Relaxed structures from a DFT study of interstitial H at the Σ5 (310)[001] symmetric tilt grain boundary in CsCl-type IrAl

They can include metastable forms and reference structures, such as a clean host or a free molecule. Learned potentials proposed many of the starting structures, and made any amorphous part.

A slab (Al78HIr78), relaxed in r2SCAN with the first 24 atoms held:
157
Lattice="8.9808 0 0 0 9.4666 0 0 0 38.58" pbc="T T F"
Al 1.499 7.913 16.852
Al 4.492 7.913 16.852
Al 7.486 7.913 16.852
Al 1.499 1.309 17.515
Al 4.492 1.309 17.515
Al 7.486 1.309 17.515
Ir 0.002 5.98 17.542
Ir 2.995 5.98 17.542
Ir 5.989 5.98 17.542
Al 1.499 4.112 18.808
Al 4.492 4.112 18.808
Al 7.486 4.112 18.808
Ir 0.002 9.014 18.815
Ir 2.995 9.014 18.815
Ir 5.989 9.014 18.815
Al 1.499 1.297 20.113
Al 4.492 1.297 20.113
Al 7.486 1.297 20.113
Ir 0.002 5.979 20.097
Ir 2.995 5.979 20.097
Ir 5.989 5.979 20.097
Al 1.499 7.908 20.777
Al 4.492 7.908 20.777
Al 7.486 7.908 20.777
Al 1.546 5.047 6.507
Al 7.444 5.047 6.507
Al 4.495 5.078 6.485
H 0.006 7.245 6.876
Ir 0.005 3.277 7.343
Ir 3.014 3.236 7.351
Ir 5.977 3.237 7.351
Al 1.499 1.309 8.038
Al 4.494 1.281 8.029
Al 7.489 1.309 8.038
Ir 0.003 6.241 8.12
Ir 3.013 6.157 8.198
Ir 5.973 6.158 8.198
Al 1.513 4.266 9.11
Al 4.494 4.26 9.118
Al 7.474 4.266 9.111
Ir 0.002 9.009 9.107
Ir 2.998 8.997 9.115
Ir 5.987 8.997 9.115
Al 1.497 7.114 9.979
Al 4.493 7.123 9.994
Al 7.49 7.114 9.979
Ir 0.004 2.334 10.089
Ir 2.997 2.339 10.1
Ir 5.991 2.338 10.1
Al 1.5 0.415 10.929
Al 4.493 0.416 10.932
Al 7.486 0.415 10.93
Ir 0.003 5.188 10.988
Ir 2.997 5.191 11.028
Ir 5.99 5.191 11.028
Al 1.498 3.265 11.927
Al 4.493 3.264 11.932
Al 7.489 3.265 11.927
Ir 0.002 7.99 11.96
Ir 2.994 7.992 11.968
Ir 5.991 7.992 11.967
Ir 0.002 1.349 12.904
Ir 2.995 1.348 12.907
Ir 5.991 1.348 12.908
Al 1.497 6.109 12.901
Al 4.493 6.11 12.907
Al 7.488 6.109 12.901
Ir 0.002 4.195 13.825
Ir 2.995 4.192 13.832
Ir 5.991 4.192 13.833
Al 1.498 8.908 13.831
Al 4.493 8.909 13.832
Al 7.487 8.908 13.831
Al 1.5 2.3 14.8
Al 4.493 2.301 14.801
Al 7.486 2.3 14.8
Ir 0.002 7.037 14.794
Ir 2.995 7.037 14.795
Ir 5.99 7.036 14.795
Ir 0.002 0.34 15.743
Ir 2.995 0.339 15.743
Ir 5.989 0.339 15.744
Al 1.499 5.126 15.733
Al 4.492 5.124 15.733
Al 7.486 5.126 15.733
Ir 0.003 3.208 16.712
Ir 2.994 3.208 16.716
Ir 5.992 3.208 16.716
Ir 0.002 3.203 20.902
Ir 2.996 3.203 20.904
Ir 5.988 3.203 20.904
Ir 0.002 0.332 21.89
Ir 2.995 0.331 21.89
Ir 5.989 0.331 21.889
Al 1.499 5.12 21.896
Al 4.492 5.121 21.896
Al 7.486 5.12 21.896
Al 1.499 2.296 22.81
Al 4.492 2.296 22.81
Al 7.486 2.296 22.81
Ir 0.002 7.03 22.852
Ir 2.995 7.03 22.853
Ir 5.989 7.03 22.853
Ir 0.002 4.183 23.788
Ir 2.996 4.183 23.789
Ir 5.989 4.183 23.789
Al 1.499 8.89 23.808
Al 4.492 8.89 23.808
Al 7.486 8.89 23.807
Ir 0.002 1.346 24.708
Ir 2.996 1.346 24.708
Ir 5.989 1.346 24.708
Al 1.499 6.098 24.734
Al 4.493 6.098 24.734
Al 7.486 6.098 24.734
Al 1.499 3.261 25.683
Al 4.493 3.261 25.683
Al 7.486 3.261 25.683
Ir 0.002 7.982 25.702
Ir 2.996 7.982 25.702
Ir 5.989 7.982 25.702
Ir 0.002 5.151 26.605
Ir 2.996 5.151 26.605
Ir 5.989 5.151 26.605
Al 1.499 0.422 26.65
Al 4.493 0.422 26.65
Al 7.487 0.422 26.65
Ir 0.003 2.34 27.536
Ir 2.996 2.34 27.536
Ir 5.99 2.34 27.536
Al 1.499 7.039 27.66
Al 4.493 7.039 27.66
Al 7.487 7.039 27.66
Ir 0.003 8.966 28.494
Ir 2.996 8.966 28.494
Ir 5.99 8.966 28.494
Al 1.499 4.286 28.591
Al 4.493 4.286 28.591
Al 7.486 4.286 28.591
Al 1.5 1.416 29.47
Al 4.493 1.416 29.47
Al 7.487 1.416 29.47
Ir 0.002 6.162 29.474
Ir 2.995 6.163 29.474
Ir 5.989 6.163 29.474
Ir 0.003 3.306 30.367
Ir 2.997 3.305 30.367
Ir 5.99 3.305 30.367
Al 1.5 7.923 30.558
Al 4.493 7.922 30.558
Al 7.487 7.922 30.558
Ir 0.004 0.408 31.243
Ir 2.997 0.408 31.243
Ir 5.991 0.408 31.243
Al 1.5 2.236 32.082
Al 4.494 2.236 32.082
Al 7.487 2.236 32.082

A slab (Al78HIr78), relaxed in r2SCAN with the first 24 atoms held:
157
Lattice="8.9808 0 0 0 9.4666 0 0 0 38.58" pbc="T T F"
Al 1.499 7.913 16.852
Al 4.492 7.913 16.852
Al 7.486 7.913 16.852
Al 1.499 1.309 17.515
Al 4.492 1.309 17.515
Al 7.486 1.309 17.515
Ir 0.002 5.98 17.542
Ir 2.995 5.98 17.542
Ir 5.989 5.98 17.542
Al 1.499 4.112 18.808
Al 4.492 4.112 18.808
Al 7.486 4.112 18.808
Ir 0.002 9.014 18.815
Ir 2.995 9.014 18.815
Ir 5.989 9.014 18.815
Al 1.499 1.297 20.113
Al 4.492 1.297 20.113
Al 7.486 1.297 20.113
Ir 0.002 5.979 20.097
Ir 2.995 5.979 20.097
Ir 5.989 5.979 20.097
Al 1.499 7.908 20.777
Al 4.492 7.908 20.777
Al 7.486 7.908 20.777
Al 1.501 5.067 6.491
Al 4.495 5.067 6.491
Al 7.488 5.067 6.491
Ir 0.005 3.243 7.345
Ir 2.999 3.243 7.345
Ir 5.993 3.243 7.345
Al 1.5 1.298 8.037
Al 4.494 1.298 8.037
Al 7.488 1.298 8.037
Ir 0.003 6.148 8.191
Ir 2.997 6.148 8.191
Ir 5.991 6.148 8.191
Al 1.5 4.262 9.11
Al 4.494 4.262 9.11
Al 7.488 4.262 9.11
Ir 0.002 8.997 9.115
Ir 2.995 8.997 9.115
Ir 5.989 8.997 9.115
Al 1.5 7.114 9.977
Al 4.493 7.115 9.977
Al 7.487 7.114 9.977
Ir 0.003 2.338 10.098
Ir 2.997 2.338 10.098
Ir 5.991 2.338 10.098
Al 1.5 0.415 10.931
Al 4.493 0.415 10.931
Al 7.487 0.415 10.931
Ir 0.003 5.188 11.028
Ir 2.997 5.188 11.028
Ir 5.99 5.188 11.028
Al 1.5 3.265 11.929
Al 4.493 3.265 11.929
Al 7.487 3.265 11.929
Ir 0.003 7.991 11.965
Ir 2.996 7.991 11.965
Ir 5.99 7.991 11.965
Ir 0.002 1.347 12.908
Ir 2.996 1.347 12.907
Ir 5.99 1.347 12.907
Al 1.499 6.109 12.904
Al 4.493 6.109 12.904
Al 7.487 6.109 12.904
Ir 0.003 4.192 13.833
Ir 2.996 4.192 13.834
Ir 5.99 4.192 13.834
Al 1.499 8.907 13.83
Al 4.493 8.907 13.83
Al 7.486 8.907 13.831
Al 1.499 2.3 14.801
Al 4.493 2.3 14.801
Al 7.486 2.3 14.801
Ir 0.002 7.036 14.795
Ir 2.996 7.036 14.795
Ir 5.989 7.036 14.795
Ir 0.002 0.339 15.744
Ir 2.996 0.339 15.743
Ir 5.989 0.339 15.744
Al 1.499 5.124 15.733
Al 4.493 5.124 15.734
Al 7.486 5.124 15.734
Ir 0.003 3.208 16.715
Ir 2.996 3.208 16.715
Ir 5.99 3.208 16.715
Ir 0.002 3.203 20.904
Ir 2.996 3.203 20.904
Ir 5.989 3.203 20.904
Ir 0.002 0.331 21.89
Ir 2.996 0.331 21.89
Ir 5.989 0.331 21.89
Al 1.499 5.121 21.896
Al 4.493 5.121 21.896
Al 7.486 5.121 21.896
Al 1.499 2.296 22.81
Al 4.493 2.297 22.81
Al 7.486 2.297 22.81
Ir 0.003 7.03 22.855
Ir 2.996 7.03 22.855
Ir 5.989 7.03 22.854
Ir 0.002 4.184 23.788
Ir 2.996 4.184 23.788
Ir 5.989 4.184 23.79
Al 1.499 8.892 23.808
Al 4.493 8.892 23.808
Al 7.486 8.892 23.808
Ir 0.002 1.346 24.71
Ir 2.996 1.346 24.71
Ir 5.99 1.347 24.709
Al 1.499 6.099 24.735
Al 4.492 6.099 24.735
Al 7.487 6.099 24.735
Al 1.499 3.261 25.682
Al 4.493 3.261 25.681
Al 7.487 3.261 25.681
Ir 0.002 7.985 25.708
Ir 2.996 7.986 25.708
Ir 5.989 7.984 25.705
Ir 0.002 5.149 26.605
Ir 2.998 5.15 26.605
Ir 5.99 5.153 26.607
Al 1.5 0.426 26.653
Al 4.494 0.425 26.652
Al 7.486 0.425 26.652
Ir 0.003 2.341 27.538
Ir 2.997 2.342 27.539
Ir 5.991 2.343 27.537
Al 1.5 7.035 27.654
Al 4.495 7.043 27.66
Al 7.486 7.043 27.66
Ir 0.005 8.975 28.508
Ir 2.996 8.975 28.509
Ir 5.991 8.97 28.501
Al 1.5 4.287 28.592
Al 4.5 4.289 28.591
Al 7.481 4.289 28.59
Al 1.501 1.425 29.477
Al 4.498 1.417 29.471
Al 7.483 1.416 29.471
Ir 3.002 6.164 29.469
Ir 5.99 6.174 29.48
Ir 8.978 6.165 29.468
Ir 3.008 3.304 30.365
Ir 5.991 3.303 30.373
Ir 8.973 3.301 30.364
Al 1.5 7.907 30.482
Al 4.479 7.933 30.561
Al 7.503 7.933 30.561
Ir 0.041 0.421 31.305
Ir 2.963 0.422 31.305
Ir 5.992 0.409 31.25
Al 4.497 2.249 32.09
Al 7.486 2.249 32.09
Al 1.5 2.35 32.081
H 1.5 9.118 32.125
